Relaxed structures from a DFT study of AlCl adsorbed on Mo(321)

They can include metastable forms and reference structures, such as a clean host or a free molecule. Learned potentials proposed many of the starting structures, and made any amorphous part.

A slab (AlClMo66), relaxed in rev-vdW-DF2 with the first 30 atoms held:
68
Lattice="9.9571 0 0 -1.9914 11.1768 0 0 0 25" pbc="T T F"
Mo 0 0 6
Mo 7.966 1.863 6
Mo 5.974 3.726 6
Mo 3.983 5.588 6
Mo 1.991 7.451 6
Mo 0 9.314 6
Mo 2.987 0.532 6.841
Mo 0.996 2.395 6.841
Mo 8.961 4.258 6.841
Mo 6.97 6.121 6.841
Mo 4.978 7.983 6.841
Mo 2.987 9.846 6.841
Mo 5.974 1.065 7.683
Mo 3.983 2.927 7.683
Mo 1.991 4.79 7.683
Mo 0 6.653 7.683
Mo 7.966 8.516 7.683
Mo 5.974 10.379 7.683
Mo 8.961 1.597 8.525
Mo 6.97 3.46 8.525
Mo 4.978 5.322 8.525
Mo 2.987 7.185 8.525
Mo 0.996 9.048 8.525
Mo -0.996 10.911 8.525
Mo 3.983 0.266 9.366
Mo 1.991 2.129 9.366
Mo 0 3.992 9.366
Mo 7.966 5.854 9.366
Mo 5.974 7.717 9.366
Mo 3.983 9.58 9.366
Mo 6.988 0.794 10.229
Mo 4.999 2.646 10.221
Mo 3.001 4.515 10.195
Mo 1.017 6.384 10.213
Mo -0.977 8.248 10.214
Mo 6.989 10.11 10.217
Mo 0.039 1.309 11.07
Mo 8 3.164 11.069
Mo 6.017 5.027 11.057
Mo 4.024 6.898 11.064
Mo 2.034 8.761 11.066
Mo 0.042 10.623 11.071
Mo 3.017 1.84 11.919
Mo 0.999 3.721 11.868
Mo -0.946 5.582 11.891
Mo 7.009 7.436 11.912
Mo 5.019 9.28 11.914
Mo 3.029 11.153 11.916
Mo 3.945 4.25 12.69
Mo 7.99 0.508 12.79
Mo 6.001 2.37 12.849
Mo 1.998 6.112 12.754
Mo 0.016 7.978 12.773
Mo 7.993 9.839 12.77
Mo 0.982 1.109 13.482
Mo 8.969 2.937 13.478
Mo 6.999 4.812 13.491
Mo 4.941 6.646 13.536
Mo 2.959 8.524 13.484
Mo 0.964 10.396 13.488
Mo 0.02 5.297 14.219
Mo 7.938 7.18 14.227
Mo 5.957 9.012 14.228
Mo 3.995 1.519 14.285
Mo 1.999 3.492 14.285
Mo 3.951 10.87 14.25
Al 5.061 4.088 15.027
Cl 3.458 2.9 16.407

A slab (AlClMo66), relaxed in rev-vdW-DF2 with the first 30 atoms held:
68
Lattice="9.9571 0 0 -1.9914 11.1768 0 0 0 25" pbc="T T F"
Mo 0 0 6
Mo 7.966 1.863 6
Mo 5.974 3.726 6
Mo 3.983 5.588 6
Mo 1.991 7.451 6
Mo 0 9.314 6
Mo 2.987 0.532 6.841
Mo 0.996 2.395 6.841
Mo 8.961 4.258 6.841
Mo 6.97 6.121 6.841
Mo 4.978 7.983 6.841
Mo 2.987 9.846 6.841
Mo 5.974 1.065 7.683
Mo 3.983 2.927 7.683
Mo 1.991 4.79 7.683
Mo 0 6.653 7.683
Mo 7.966 8.516 7.683
Mo 5.974 10.379 7.683
Mo 8.961 1.597 8.525
Mo 6.97 3.46 8.525
Mo 4.978 5.322 8.525
Mo 2.987 7.185 8.525
Mo 0.996 9.048 8.525
Mo -0.996 10.911 8.525
Mo 3.983 0.266 9.366
Mo 1.991 2.129 9.366
Mo 0 3.992 9.366
Mo 7.966 5.854 9.366
Mo 5.974 7.717 9.366
Mo 3.983 9.58 9.366
Mo 6.989 0.79 10.217
Mo 4.995 2.653 10.215
Mo 3.004 4.519 10.217
Mo 1.012 6.386 10.225
Mo -0.972 8.235 10.213
Mo 6.99 10.104 10.203
Mo 0.045 1.314 11.072
Mo 8.004 3.171 11.066
Mo 6.008 5.036 11.068
Mo 4.023 6.895 11.066
Mo 2.026 8.763 11.077
Mo 0.054 10.611 11.059
Mo 3.023 1.833 11.918
Mo 1.026 3.712 11.904
Mo -0.959 5.563 11.906
Mo 7.007 7.427 11.901
Mo 5.005 9.297 11.889
Mo 3.028 11.159 11.911
Mo 7.966 9.845 12.708
Mo 7.961 0.52 12.758
Mo 5.973 2.396 12.777
Mo 3.991 4.248 12.767
Mo 2.019 6.112 12.781
Mo 0.04 7.964 12.83
Mo 0.948 1.094 13.466
Mo 8.913 2.953 13.485
Mo 6.91 4.784 13.485
Mo 4.96 6.68 13.494
Mo 3.021 8.523 13.482
Mo 1.024 10.366 13.544
Mo 3.958 1.612 14.231
Mo 1.946 3.454 14.216
Mo -0.04 5.292 14.243
Mo 7.942 7.114 14.249
Mo 4.037 10.889 14.219
Mo 6.039 9.047 14.27
Al -1.078 9.418 15.111
Cl 0.611 10.516 16.183

A slab (AlClMo66), relaxed in rev-vdW-DF2 with the first 30 atoms held:
68
Lattice="9.9571 0 0 -1.9914 11.1768 0 0 0 25" pbc="T T F"
Mo 0 0 6
Mo 7.966 1.863 6
Mo 5.974 3.726 6
Mo 3.983 5.588 6
Mo 1.991 7.451 6
Mo 0 9.314 6
Mo 2.987 0.532 6.841
Mo 0.996 2.395 6.841
Mo 8.961 4.258 6.841
Mo 6.97 6.121 6.841
Mo 4.978 7.983 6.841
Mo 2.987 9.846 6.841
Mo 5.974 1.065 7.683
Mo 3.983 2.927 7.683
Mo 1.991 4.79 7.683
Mo 0 6.653 7.683
Mo 7.966 8.516 7.683
Mo 5.974 10.379 7.683
Mo 8.961 1.597 8.525
Mo 6.97 3.46 8.525
Mo 4.978 5.322 8.525
Mo 2.987 7.185 8.525
Mo 0.996 9.048 8.525
Mo -0.996 10.911 8.525
Mo 3.983 0.266 9.366
Mo 1.991 2.129 9.366
Mo 0 3.992 9.366
Mo 7.966 5.854 9.366
Mo 5.974 7.717 9.366
Mo 3.983 9.58 9.366
Mo 6.991 0.783 10.221
Mo 4.993 2.652 10.195
Mo 3.009 4.522 10.213
Mo 1.015 6.386 10.213
Mo -0.976 8.247 10.217
Mo 6.989 10.109 10.229
Mo 0.035 1.302 11.069
Mo 8.009 3.164 11.056
Mo 6.016 5.035 11.064
Mo 4.026 6.899 11.066
Mo 2.033 8.761 11.071
Mo 0.039 10.623 11.07
Mo 2.991 1.859 11.867
Mo 1.046 3.72 11.891
Mo -0.957 5.574 11.912
Mo 7.011 7.418 11.914
Mo 5.021 9.291 11.916
Mo 3.016 11.155 11.919
Mo 5.936 2.388 12.691
Mo 7.993 0.507 12.849
Mo 3.989 4.249 12.753
Mo 2.007 6.115 12.773
Mo 0.027 7.977 12.769
Mo 7.99 9.822 12.79
Mo 1.005 1.074 13.479
Mo 8.991 2.95 13.49
Mo 6.933 4.783 13.535
Mo 4.95 6.662 13.484
Mo 2.955 8.534 13.488
Mo 0.982 10.424 13.482
Mo 2.014 3.433 14.219
Mo -0.028 5.319 14.227
Mo 7.95 7.149 14.228
Mo 5.942 9.008 14.25
Mo 3.992 1.632 14.288
Mo 3.994 10.835 14.285
Al 7.054 2.226 15.027
Cl 5.442 1.042 16.408

A slab (AlClMo66), relaxed in rev-vdW-DF2 with the first 30 atoms held:
68
Lattice="9.9571 0 0 -1.9914 11.1768 0 0 0 25" pbc="T T F"
Mo 0 0 6
Mo 7.966 1.863 6
Mo 5.974 3.726 6
Mo 3.983 5.588 6
Mo 1.991 7.451 6
Mo 0 9.314 6
Mo 2.987 0.532 6.841
Mo 0.996 2.395 6.841
Mo 8.961 4.258 6.841
Mo 6.97 6.121 6.841
Mo 4.978 7.983 6.841
Mo 2.987 9.846 6.841
Mo 5.974 1.065 7.683
Mo 3.983 2.927 7.683
Mo 1.991 4.79 7.683
Mo 0 6.653 7.683
Mo 7.966 8.516 7.683
Mo 5.974 10.379 7.683
Mo 8.961 1.597 8.525
Mo 6.97 3.46 8.525
Mo 4.978 5.322 8.525
Mo 2.987 7.185 8.525
Mo 0.996 9.048 8.525
Mo -0.996 10.911 8.525
Mo 3.983 0.266 9.366
Mo 1.991 2.129 9.366
Mo 0 3.992 9.366
Mo 7.966 5.854 9.366
Mo 5.974 7.717 9.366
Mo 3.983 9.58 9.366
Mo 6.986 0.79 10.216
Mo 4.996 2.657 10.217
Mo 3.003 4.523 10.225
Mo 1.02 6.372 10.213
Mo -0.976 8.242 10.202
Mo 6.99 10.105 10.217
Mo 0.038 1.308 11.066
Mo 7.999 3.174 11.068
Mo 6.015 5.032 11.067
Mo 4.018 6.9 11.077
Mo 2.046 8.748 11.059
Mo 0.045 10.627 11.072
Mo 3.017 1.85 11.904
Mo 1.033 3.7 11.906
Mo -0.957 5.565 11.9
Mo 6.997 7.434 11.889
Mo 5.02 9.297 11.911
Mo 3.021 11.148 11.917
Mo 0.001 7.983 12.707
Mo 7.964 0.534 12.778
Mo 5.982 2.385 12.768
Mo 4.011 4.249 12.782
Mo 2.032 6.1 12.831
Mo 7.962 9.834 12.759
Mo 0.946 1.09 13.485
Mo 8.902 2.922 13.485
Mo 6.952 4.817 13.494
Mo 5.013 6.66 13.482
Mo 3.016 8.505 13.54
Mo 0.947 10.406 13.466
Mo 3.936 1.587 14.216
Mo 1.952 3.427 14.243
Mo 6.028 9.025 14.218
Mo 3.953 10.925 14.232
Mo -0.021 5.253 14.25
Mo 8.031 7.184 14.27
Al 0.92 7.56 15.108
Cl 2.615 8.663 16.176
